Relaxed structures: BaSrPt2Ga2Sn4

In BaSrPt2Ga2Sn4, every Pt atom was replaced by Co, Pd or Au. Each began in the structure of BaSrPt2Ga2Sn4, and the atoms and the lattice relaxed within its symmetry.

BaSrPt2Ga2Sn4 (Amm2), relaxed in r2SCAN+rVV10:
{"group": "Amm2", "cell": {"a": 6.69, "b": 6.668, "c": 10.914}, "sites": [["Ba", "2b", 0.5, 0, 0.5003], ["Ga", "2a", 0, 0, 0.4137], ["Ga", "2b", 0.5, 0, 0.9128], ["Pt", "2a", 0, 0, 0.6375], ["Pt", "2b", 0.5, 0, 0.1369], ["Sn", "8f", 0.248, 0.2487, 0.254], ["Sr", "2a", 0, 0, 0.0004]]}

BaSrCo2Ga2Sn4 (Amm2), relaxed in PBEsol:
{"group": "Amm2", "cell": {"a": 6.528, "b": 6.525, "c": 10.603}, "sites": [["Ba", "2b", 0.5, 0, 0.4952], ["Co", "2a", 0, 0, 0.648], ["Co", "2b", 0.5, 0, 0.1465], ["Ga", "2a", 0, 0, 0.4311], ["Ga", "2b", 0.5, 0, 0.9299], ["Sn", "8f", 0.2473, 0.2476, 0.2437], ["Sr", "2a", 0, 0, 0.9919]]}

BaSrCo2Ga2Sn4 (Amm2), relaxed in r2SCAN+rVV10:
{"group": "Amm2", "cell": {"a": 6.555, "b": 6.551, "c": 10.66}, "sites": [["Ba", "2b", 0.5, 0, 0.4955], ["Co", "2a", 0, 0, 0.6473], ["Co", "2b", 0.5, 0, 0.1463], ["Ga", "2a", 0, 0, 0.4309], ["Ga", "2b", 0.5, 0, 0.9303], ["Sn", "8f", 0.2469, 0.2476, 0.2438], ["Sr", "2a", 0, 0, 0.9919]]}

BaSrPd2Ga2Sn4 (Amm2), relaxed in PBEsol:
{"group": "Amm2", "cell": {"a": 6.621, "b": 6.628, "c": 10.993}, "sites": [["Ba", "2b", 0.5, 0, 0.5005], ["Ga", "2a", 0, 0, 0.4139], ["Ga", "2b", 0.5, 0, 0.9131], ["Pd", "2a", 0, 0, 0.637], ["Pd", "2b", 0.5, 0, 0.1365], ["Sn", "8f", 0.2482, 0.2488, 0.2539], ["Sr", "2a", 0, 0, 0.0007]]}

BaSrPd2Ga2Sn4 (Amm2), relaxed in r2SCAN+rVV10:
{"group": "Amm2", "cell": {"a": 6.638, "b": 6.643, "c": 11.061}, "sites": [["Ba", "2b", 0.5, 0, 0.5013], ["Ga", "2a", 0, 0, 0.4138], ["Ga", "2b", 0.5, 0, 0.9127], ["Pd", "2a", 0, 0, 0.6366], ["Pd", "2b", 0.5, 0, 0.1362], ["Sn", "8f", 0.2474, 0.2482, 0.254], ["Sr", "2a", 0, 0, 0.0006]]}

BaSrAu2Ga2Sn4 (Amm2), relaxed in PBEsol:
{"group": "Amm2", "cell": {"a": 6.722, "b": 6.703, "c": 11.152}, "sites": [["Au", "2a", 0, 0, 0.6266], ["Au", "2b", 0.5, 0, 0.1277], ["Ba", "2b", 0.5, 0, 0.5066], ["Ga", "2a", 0, 0, 0.4029], ["Ga", "2b", 0.5, 0, 0.9034], ["Sn", "8f", 0.2485, 0.2498, 0.7601], ["Sr", "2a", 0, 0, 0.0098]]}

BaSrAu2Ga2Sn4 (Amm2), relaxed in r2SCAN+rVV10:
{"group": "Amm2", "cell": {"a": 6.733, "b": 6.714, "c": 11.213}, "sites": [["Au", "2a", 0, 0, 0.6259], ["Au", "2b", 0.5, 0, 0.1269], ["Ba", "2b", 0.5, 0, 0.5074], ["Ga", "2a", 0, 0, 0.4028], ["Ga", "2b", 0.5, 0, 0.903], ["Sn", "8f", 0.2481, 0.25, 0.7603], ["Sr", "2a", 0, 0, 0.0101]]}

BaSrAu2Ga2Sn4 (Amm2), relaxed in HSE06:
{"group": "Amm2", "cell": {"a": 6.677, "b": 6.676, "c": 11.572}, "sites": [["Au", "2a", 0, 0, 0.6224], ["Au", "2b", 0.5, 0, 0.1235], ["Ba", "2b", 0.5, 0, 0.5078], ["Ga", "2a", 0, 0, 0.4047], ["Ga", "2b", 0.5, 0, 0.9054], ["Sn", "8f", 0.2489, 0.2497, 0.7604], ["Sr", "2a", 0, 0, 0.0119]]}

BaSrCo2Ga2Sn4 (Amm2), held on the lattice of BaSrPt2Ga2Sn4, relaxed in r2SCAN:
{"group": "Amm2", "cell": {"a": 6.732, "b": 6.704, "c": 10.95}, "sites": [["Ba", "2b", 0.5, 0, 0.4935], ["Co", "2a", 0, 0, 0.6488], ["Co", "2b", 0.5, 0, 0.1485], ["Ga", "2a", 0, 0, 0.4349], ["Ga", "2b", 0.5, 0, 0.9357], ["Sn", "8f", 0.2462, 0.2473, 0.2417], ["Sr", "2a", 0, 0, 0.9893]]}

BaSrCo2Ga2Sn4 (Amm2), held on the lattice of BaSrPt2Ga2Sn4, relaxed in PBEsol:
{"group": "Amm2", "cell": {"a": 6.674, "b": 6.652, "c": 10.872}, "sites": [["Ba", "2b", 0.5, 0, 0.4935], ["Co", "2a", 0, 0, 0.6492], ["Co", "2b", 0.5, 0, 0.1482], ["Ga", "2a", 0, 0, 0.4346], ["Ga", "2b", 0.5, 0, 0.9344], ["Sn", "8f", 0.2471, 0.2476, 0.2419], ["Sr", "2a", 0, 0, 0.99]]}

BaSrCo2Ga2Sn4 (Amm2), held on the lattice of BaSrPt2Ga2Sn4, relaxed in r2SCAN+rVV10:
{"group": "Amm2", "cell": {"a": 6.69, "b": 6.667, "c": 10.915}, "sites": [["Ba", "2b", 0.5, 0, 0.4939], ["Co", "2a", 0, 0, 0.6483], ["Co", "2b", 0.5, 0, 0.1478], ["Ga", "2a", 0, 0, 0.4341], ["Ga", "2b", 0.5, 0, 0.9346], ["Sn", "8f", 0.2465, 0.2475, 0.2422], ["Sr", "2a", 0, 0, 0.99]]}
